Relaxed point defects in LaNi2Zn5 (Immm)

Each is one defect in a periodic cell, named by the atoms that it adds and removes. Nearby atoms may have rearranged, and its site needn't be the most stable one. Unless it was free, the lattice is the bulk crystal's, which may come from another functional.

One La vacancy (La7Ni16Zn40), relaxed in r2SCAN:
63
Lattice="-7.7907 7.1515 0 0 -7.1515 -9.3288 -15.5815 -14.3031 -18.6575" pbc="T T T"
Ni -21.405 -14.303 -25.693
Ni -15.581 -17.845 -25.608
Zn -19.481 -12.999 -24.792
La -13.631 -17.879 -23.322
Zn -17.515 -14.303 -23.302
Zn -19.472 -12.999 -21.852
Zn -15.581 -15.595 -21.723
Zn -15.581 -13.011 -21.723
Ni -13.615 -14.303 -20.951
Ni -19.477 -10.727 -21.025
Zn -17.484 -12.037 -20.104
Zn -13.679 -12.037 -20.104
Zn -21.47 -9.417 -20.104
Zn -17.541 -9.418 -20.123
La -11.722 -14.303 -18.658
Zn -15.581 -10.658 -18.658
Zn -13.679 -12.037 -17.211
Zn -9.75 -12.036 -17.192
Zn -17.541 -9.418 -17.192
Zn -13.622 -9.418 -17.192
Ni -7.791 -10.761 -16.279
Ni -11.686 -10.727 -16.29
Ni -17.537 -7.152 -16.345
Ni -13.626 -7.152 -16.345
Zn -11.682 -8.455 -15.463
Zn -15.581 -8.436 -15.469
Zn -15.581 -5.867 -15.469
Zn -11.682 -5.848 -15.463
La -9.741 -10.727 -13.993
La -5.841 -10.727 -13.993
Zn -13.648 -7.152 -13.973
Zn -9.725 -7.152 -14.013
Zn -11.691 -8.455 -12.523
Zn -7.791 -8.436 -12.518
Zn -7.791 -5.867 -12.518
Zn -11.691 -5.848 -12.523
Ni -11.686 -3.576 -11.696
Ni -15.581 -3.542 -11.707
Ni -9.746 -7.152 -11.641
Ni -5.836 -7.152 -11.641
Zn -9.75 -4.885 -10.794
Zn -5.831 -4.885 -10.794
Zn -13.622 -2.267 -10.794
Zn -9.693 -2.266 -10.775
La -7.791 -7.152 -9.329
La -3.86 -7.152 -9.329
Zn -11.686 -3.576 -9.329
Zn -7.791 -3.645 -9.329
Zn -5.831 -4.885 -7.863
Zn -1.902 -4.886 -7.882
Zn -9.693 -2.266 -7.882
Zn -5.888 -2.266 -7.882
Ni -3.895 -3.576 -6.962
Ni -9.758 0 -7.036
Zn -7.791 -1.292 -6.264
Zn -7.791 1.292 -6.264
Zn -3.9 -1.304 -6.135
La -1.95 -3.576 -4.664
Zn -5.857 0 -4.684
Zn -3.891 -1.304 -3.194
Ni -7.791 3.542 -2.378
Ni -1.967 0 -2.293
Zn -3.895 3.576 0

One Ni vacancy (La8Ni15Zn40), relaxed in r2SCAN:
63
Lattice="-7.7907 7.1515 0 0 -7.1515 -9.3288 -15.5815 -14.3031 -18.6575" pbc="T T T"
Ni -15.581 -17.894 -25.616
Zn -19.487 -13.004 -24.785
La -13.634 -17.842 -23.311
Zn -17.509 -14.303 -23.328
Zn -19.489 -12.999 -21.895
Zn -15.587 -15.6 -21.827
Zn -11.681 -15.6 -21.827
Zn -15.587 -13.007 -21.827
Ni -19.47 -10.733 -21.029
Ni -13.634 -14.303 -20.935
Zn -17.525 -12.034 -20.126
Zn -13.634 -12.034 -20.088
Zn -21.425 -9.42 -20.088
Zn -17.533 -9.421 -20.126
Zn -15.578 -10.723 -18.658
La -19.465 -7.152 -18.653
Zn -13.634 -12.013 -17.155
Zn -9.734 -12.029 -17.188
Zn -17.525 -9.425 -17.188
Zn -13.634 -9.409 -17.177
Ni -17.568 -7.152 -16.369
Ni -13.634 -7.152 -16.357
Ni -11.687 -10.742 -16.288
Ni -7.79 -10.712 -16.288
Zn -15.594 -8.449 -15.487
Zn -11.673 -8.449 -15.487
Zn -15.594 -5.854 -15.487
Zn -13.634 -7.152 -13.984
Zn -9.759 -7.152 -13.999
La -17.529 -3.576 -13.988
La -13.634 -3.612 -13.982
Zn -7.779 -8.456 -12.566
Zn -7.779 -5.847 -12.566
Zn -11.681 -5.855 -12.498
Ni -5.843 -7.152 -11.726
Ni -15.588 -3.571 -11.7
Ni -11.679 -3.571 -11.7
Ni -9.705 -7.152 -11.632
Zn -9.742 -4.882 -10.797
Zn -5.843 -4.877 -10.833
Zn -13.634 -2.274 -10.833
Zn -9.734 -2.269 -10.797
La -7.782 -7.152 -9.358
La -3.904 -7.152 -9.358
Zn -11.689 -3.571 -9.33
Zn -7.788 -3.58 -9.33
Zn -3.898 -3.58 -9.33
La -7.803 0 -9.324
Zn -1.952 -4.878 -7.86
Zn -9.743 -2.274 -7.86
Zn -5.843 -4.894 -7.848
Zn -5.843 -2.29 -7.826
Ni -3.896 -3.561 -6.959
Ni -9.7 0 -7.04
Zn -11.673 1.297 -6.158
Zn -7.78 -1.299 -6.128
Zn -3.906 -1.299 -6.128
Zn -7.78 1.299 -6.128
Zn -5.843 0 -4.853
La -9.738 3.576 -4.659
Zn -3.907 -1.305 -3.237
Ni -7.798 3.571 -2.371
Ni -1.981 0 -2.304

One Zn vacancy (La8Ni16Zn39), relaxed in r2SCAN:
63
Lattice="-7.7907 7.1515 0 0 -7.1515 -9.3288 -15.5815 -14.3031 -18.6575" pbc="T T T"
Ni -15.597 -17.901 -25.606
Zn -19.462 -13.011 -24.745
La -13.634 -17.847 -23.322
Zn -17.498 -14.303 -23.322
Zn -19.462 -13.011 -21.899
Zn -15.575 -15.608 -21.82
Zn -11.692 -15.608 -21.82
Zn -15.575 -12.999 -21.82
Ni -19.462 -10.749 -21.038
Ni -13.634 -14.303 -20.933
Zn -17.512 -12.032 -20.101
Zn -13.634 -12.02 -20.116
Zn -21.425 -9.435 -20.116
Zn -17.546 -9.423 -20.101
Zn -15.552 -10.727 -18.658
Zn -11.716 -10.727 -18.658
La -19.5 -7.152 -18.593
Zn -9.722 -12.032 -17.214
Zn -17.512 -9.423 -17.214
Zn -13.634 -9.435 -17.199
Zn -13.634 -12.046 -17.103
Ni -17.521 -7.152 -16.364
Ni -13.634 -7.152 -16.382
Ni -11.671 -10.749 -16.277
Ni -7.806 -10.706 -16.277
Zn -15.575 -8.456 -15.495
Zn -11.692 -8.456 -15.495
Zn -15.575 -5.847 -15.495
La -9.738 -10.727 -13.993
Zn -13.634 -7.152 -13.993
Zn -9.77 -7.152 -13.993
La -13.634 -3.608 -13.993
Zn -7.806 -8.443 -12.57
Zn -7.806 -5.86 -12.57
Zn -11.692 -5.847 -12.491
Ni -5.843 -7.152 -11.808
Ni -15.597 -3.554 -11.709
Ni -11.671 -3.554 -11.709
Ni -9.746 -7.152 -11.622
Zn -5.843 -4.894 -10.883
Zn -13.634 -2.257 -10.883
Zn -9.755 -4.88 -10.773
Zn -9.722 -2.271 -10.773
La -7.767 -7.152 -9.394
La -3.919 -7.152 -9.394
Zn -7.761 -3.576 -9.329
Zn -3.925 -3.576 -9.329
La -7.767 0 -9.264
Zn -5.843 -4.869 -7.87
Zn -1.964 -4.88 -7.885
Zn -9.755 -2.271 -7.885
Zn -5.843 -2.257 -7.774
Ni -9.746 0 -7.035
Ni -3.88 -3.554 -6.949
Ni -5.843 0 -6.849
Zn -11.692 1.305 -6.166
Zn -7.806 -1.292 -6.087
Zn -3.88 -1.292 -6.087
Zn -7.806 1.292 -6.087
La -1.948 -3.576 -4.664
Zn -3.88 -1.292 -3.242
Ni -7.806 3.554 -2.38
Ni -1.94 0 -2.294
